Relaxed structures: CdS0.5625Te0.4375/Zn0.875Cd0.125Se0.125Te0.875 on ZnTe(001)

Each layer is strained to the substrate's lattice, and an alloy is one quasirandom cell.

Bulk Zn0.875Cd0.125Se0.125Te0.875, strained in its (001) plane (2 Cd, 2 Se, 14 Te and 14 Zn atoms), relaxed in r2SCAN+rVV10:
32
Lattice="8.6083 0 0 0 8.6083 0 0 0 12.1778" pbc="T T T"
Zn 0.074 0.072 0.726
Zn 8.591 4.219 0.659
Zn 4.325 4.317 0.731
Zn 4.223 8.593 0.813
Te 6.478 0.019 2.24
Te 6.489 4.289 2.23
Te 2.126 4.374 2.152
Se 2.127 8.503 2.152
Cd 2.13 2.051 3.689
Zn 2.108 6.524 3.672
Zn 6.498 6.454 3.745
Zn 6.489 2.159 3.772
Te 4.287 6.381 5.196
Te 4.385 2.241 5.3
Te 0.015 6.47 5.304
Te 8.539 2.143 5.398
Zn 4.316 4.328 6.875
Zn 8.599 4.33 6.871
Cd 4.312 8.591 6.896
Zn 8.584 8.583 6.875
Te 2.144 4.299 8.397
Te 6.468 4.297 8.436
Te 2.038 0.025 8.491
Te 6.559 0.018 8.52
Zn 2.135 6.443 9.924
Zn 6.47 6.452 9.946
Zn 2.045 2.187 10.002
Zn 6.567 2.161 10.05
Te 4.286 2.135 11.446
Te 0.002 6.455 11.447
Te 4.301 6.474 11.42
Se 0.022 2.148 11.47

A superlattice of the two layers (27 Cd, 15 S, 3 Se, 30 Te and 21 Zn atoms), relaxed in r2SCAN:
96
Lattice="8.6083 0 0 0 8.6083 0 0 0 36.9174" pbc="T T T"
Cd 0.119 0.01 0.784
Cd 4.186 8.555 0.833
Cd 8.589 4.319 0.906
Cd 4.335 4.369 0.948
S 2.132 0.032 2.343
S 2.138 4.299 2.311
S 6.484 4.296 2.403
Te 6.48 8.605 2.433
Cd 2.051 6.459 3.685
Cd 2.154 2.178 3.781
Cd 6.456 2.294 4.036
Cd 6.605 6.296 3.988
S 0.09 2.182 5.318
S 4.218 2.185 5.329
S 0.123 6.435 5.373
Te 4.224 6.437 5.438
Cd 0.144 0.019 6.737
Cd 0.163 4.291 6.78
Cd 4.154 0.2 6.944
Cd 4.138 4.115 6.993
S 2.084 0.062 8.446
Te 6.518 0.074 8.444
S 2.08 4.244 8.464
Te 6.517 4.238 8.456
Cd 2.133 6.451 9.779
Cd 2.012 2.162 9.964
Cd 6.438 6.468 10.128
Cd 6.641 2.148 10.327
S 0.135 2.205 11.725
Te 4.222 2.185 11.72
Te 0.096 6.411 11.734
Te 4.183 6.392 11.737
Cd 0.202 0.166 13.223
Cd 0.032 4.139 13.412
Cd 4.098 8.598 13.43
Cd 4.296 4.274 13.604
Te 6.517 0.063 14.832
S 6.525 4.197 14.914
S 2.074 0.057 14.959
S 2.096 4.226 14.952
Cd 6.656 6.324 16.321
Cd 1.983 6.443 16.257
Cd 2.132 2.147 16.466
Cd 6.461 2.226 16.593
Te 4.3 6.438 17.823
S 0.029 6.44 17.912
S 0.036 2.134 17.97
S 4.258 2.133 17.953
Zn 0.019 4.3 19.063
Zn 0.058 8.578 19.126
Zn 4.226 0.109 19.225
Zn 4.289 4.154 19.188
Te 6.496 4.286 20.637
Te 2.113 4.368 20.612
Se 2.12 8.506 20.555
Te 6.473 0.012 20.658
Cd 2.093 2.031 22.13
Zn 2.127 6.541 22.101
Zn 6.515 2.158 22.184
Zn 6.458 6.449 22.172
Te 4.386 2.248 23.711
Te 4.277 6.393 23.657
Te 0.006 6.481 23.722
Te 8.526 2.135 23.86
Cd 4.308 0.01 25.348
Zn 4.312 4.32 25.323
Zn 8.596 4.341 25.303
Zn 8.583 8.575 25.341
Te 2.135 4.306 26.852
Te 6.469 4.301 26.889
Te 2.037 0.03 26.961
Te 6.555 0.019 26.984
Zn 2.13 6.444 28.402
Zn 6.474 6.451 28.414
Zn 2.038 2.201 28.473
Zn 6.569 2.164 28.516
Te 4.288 2.14 29.916
Te 4.303 6.474 29.892
Te 8.606 6.454 29.941
Se 0.016 2.154 29.958
Zn 0.077 0.079 31.407
Zn 8.58 4.217 31.351
Zn 4.335 4.319 31.39
Zn 4.223 8.593 31.466
Te 2.145 4.379 32.813
Se 2.139 8.522 32.827
Te 6.465 0.023 32.92
Te 6.463 4.293 32.937
Zn 2.138 6.524 34.335
Cd 2.192 2.076 34.38
Zn 6.431 2.148 34.48
Zn 6.475 6.474 34.458
Te 0.041 6.447 35.946
Te 4.269 6.441 35.92
Te 8.548 2.191 36.014
Te 4.378 2.181 36.096
